Relaxed surfaces of TaSeCu3S3 (R3m)

Miller indices refer to the conventional cell with roughly a = 7.9 Å, c = 9.6 Å. A slab's termination, or an adsorbate's site, needn't be the most stable one. Unless it was free, the lattice is the bulk crystal's, which may come from another functional.

A (10-11) slab (18 Cu, 18 S, 6 Se and 6 Ta atoms), relaxed in r2SCAN with the first 18 atoms held:
48
Lattice="7.7605 0 0 0 7.8957 0 0 0 31.5015" pbc="T T F"
Cu 7.726 0 12.984
Cu 3.845 3.948 12.984
Se 5.636 0 14.33
Se 1.756 3.948 14.33
S 1.76 0 14.472
S 5.641 3.948 14.472
Ta 7.607 0 15.76
Cu 1.804 1.942 15.796
Cu 5.684 2.006 15.796
Ta 3.726 3.948 15.76
Cu 5.684 5.889 15.796
Cu 1.804 5.954 15.796
S 7.611 1.877 17.103
S 3.731 2.071 17.103
S 3.731 5.825 17.103
S 7.611 6.019 17.103
Cu 7.589 0 18.518
Cu 3.709 3.948 18.518
Cu 0.074 0 7.727
Se 5.756 0 8.799
Se 1.856 3.948 8.807
S 1.914 0 8.965
S 5.823 3.948 8.973
Ta 3.866 3.948 10.151
Ta 7.739 0 10.288
Cu 1.899 1.991 10.276
Cu 5.859 2.054 10.29
Cu 5.859 5.842 10.29
Cu 1.899 5.905 10.276
S 3.864 2.085 11.537
S 3.864 5.81 11.537
S 7.748 1.882 11.61
S 7.748 6.014 11.61
Se 1.617 3.948 19.817
Se 5.517 0 19.901
S 1.605 0 20.038
S 5.515 3.948 19.962
Ta 3.594 3.948 21.227
Cu 1.63 1.981 21.309
Cu 5.594 2.047 21.305
Cu 5.594 5.849 21.305
Cu 1.63 5.914 21.309
Ta 7.473 0 21.381
S 7.481 1.93 22.611
S 3.596 2.056 22.618
S 3.596 5.84 22.618
S 7.481 5.966 22.611
Cu 3.571 3.948 23.778

A (11-20) slab (9 Cu, 9 S, 3 Se and 3 Ta atoms), relaxed in r2SCAN:
24
Lattice="5.5355 0 0 -0.1912 7.7582 0 0 0 26.8083" pbc="T T F"
S 1.195 7.623 7.566
Cu 0.012 5.787 7.82
Ta 5.516 0.03 9.42
Cu 2.736 0.008 9.465
S 4.144 1.847 9.461
Se 3.944 5.702 9.514
S 1.305 0.07 11.315
Cu 5.445 1.967 11.381
S 1.218 3.921 11.529
Cu -0.101 5.871 11.471
Se 4.021 1.89 13.404
Cu 2.634 3.948 13.404
Ta 5.412 3.885 13.404
S 4.091 5.779 13.404
S 1.218 3.921 15.279
Cu -0.101 5.871 15.337
Cu 5.445 1.967 15.428
S 1.305 0.07 15.493
Cu 2.736 0.008 17.343
S 4.144 1.847 17.347
Se 3.944 5.702 17.295
Ta 5.516 0.03 17.389
Cu 0.012 5.787 18.988
S 1.195 7.623 19.242

A (10-11) slab (9 Cu, 9 S, 3 Se and 3 Ta atoms), relaxed in r2SCAN with the first 8 atoms held:
24
Lattice="5.5355 0 0 0.0956 5.5347 0 0 0 30.0864" pbc="T T F"
Cu 0.12 5.51 12.984
Se 1.585 4.019 14.33
S 4.301 1.256 14.472
Cu 0.12 2.648 15.796
Ta 0.204 5.425 15.76
Cu 2.982 5.46 15.796
S 1.443 1.209 17.103
S 4.397 4.113 17.103
Cu 5.479 0.057 7.642
Se 1.494 4.112 8.717
S 4.2 1.359 8.895
Cu 2.793 0.021 10.243
Cu 5.562 2.742 10.243
Ta 0.113 5.517 10.247
S 1.355 1.311 11.556
S 4.297 4.202 11.556
Cu 0.223 5.405 18.521
Se 1.67 3.933 19.835
S 4.405 1.15 19.973
Cu 0.204 2.554 21.297
Ta 0.296 5.33 21.313
Cu 3.074 5.375 21.297
S 1.561 1.15 22.538
S 4.454 3.994 22.538

A (21-31) slab (15 Cu, 15 S, 5 Se and 5 Ta atoms), relaxed in r2SCAN with the first 21 atoms held:
40
Lattice="5.5355 0 0 -0.2868 12.2887 0 0 0 29.1025" pbc="T T F"
Cu 2.745 0.031 11.724
Cu -0.12 6.156 11.683
Ta 5.236 12.272 11.708
S 4.188 1.765 12.312
S 1.138 7.969 12.435
Cu -0.216 9.808 12.991
S 1.043 11.705 13.497
Se 3.951 5.431 13.556
Cu -0.024 1.214 14.175
Ta 5.332 7.33 14.2
Cu 2.554 7.378 14.216
S 3.997 9.112 14.805
S 1.234 3.027 14.927
Cu 5.415 4.866 15.483
Se 4.046 0.489 16.048
S 1.138 6.763 15.99
Cu 2.649 2.436 16.709
Ta 5.428 2.388 16.692
Cu 5.32 8.561 16.668
S 4.092 4.171 17.297
S 1.043 10.374 17.42
S 1.295 5.784 7.53
Cu 0.031 7.372 8.38
Se 4.035 3.087 8.602
Ta -0.102 4.942 9.195
Cu 2.656 5.018 9.268
S 4.078 6.755 9.902
S 1.332 0.665 10.006
Cu -0.031 2.481 10.495
S 1.222 4.374 11.01
Se 3.85 10.382 11.111
Cu 5.231 12.2 17.959
S 1.263 1.833 18.538
Se 3.848 7.89 18.548
Cu 5.45 3.559 18.955
Ta 5.265 9.71 19.2
Cu 2.482 9.834 19.202
S 3.919 11.584 19.776
S 1.126 9.324 21.04
Cu -0.157 11.072 21.358

A (0001) slab (12 Cu, 12 S, 4 Se and 4 Ta atoms), relaxed in r2SCAN with the first 16 atoms held:
32
Lattice="7.8957 0 0 -3.9479 6.8379 0 0 0 25.9266" pbc="T T F"
Ta 0 4.559 10.59
Se 3.948 2.279 11.296
S 0 2.391 11.383
S -1.877 5.642 11.383
S 1.877 5.642 11.383
Cu -1.942 3.438 12.196
Cu 1.942 3.438 12.196
Cu 0 6.801 12.196
Ta 3.948 2.279 13.731
Se 0 0 14.436
S 3.948 0.112 14.523
S 2.071 3.363 14.523
S 5.825 3.363 14.523
Cu 2.006 1.158 15.336
Cu 5.889 1.158 15.336
Cu 3.948 4.521 15.336
Ta 0 0 7.43
S 1.826 1.055 8.211
S 6.069 1.055 8.211
Se 0 4.559 8.159
S 3.948 4.729 8.211
Cu 0 2.197 9.071
Cu -2.045 5.739 9.071
Cu 2.045 5.739 9.071
Ta 0 0 16.877
S 1.885 1.088 17.663
S 6.011 1.088 17.663
S 3.948 4.662 17.663
Cu 0 2.376 18.135
Cu -1.891 5.65 18.135
Cu 1.891 5.65 18.135
Se 0 4.559 18.846
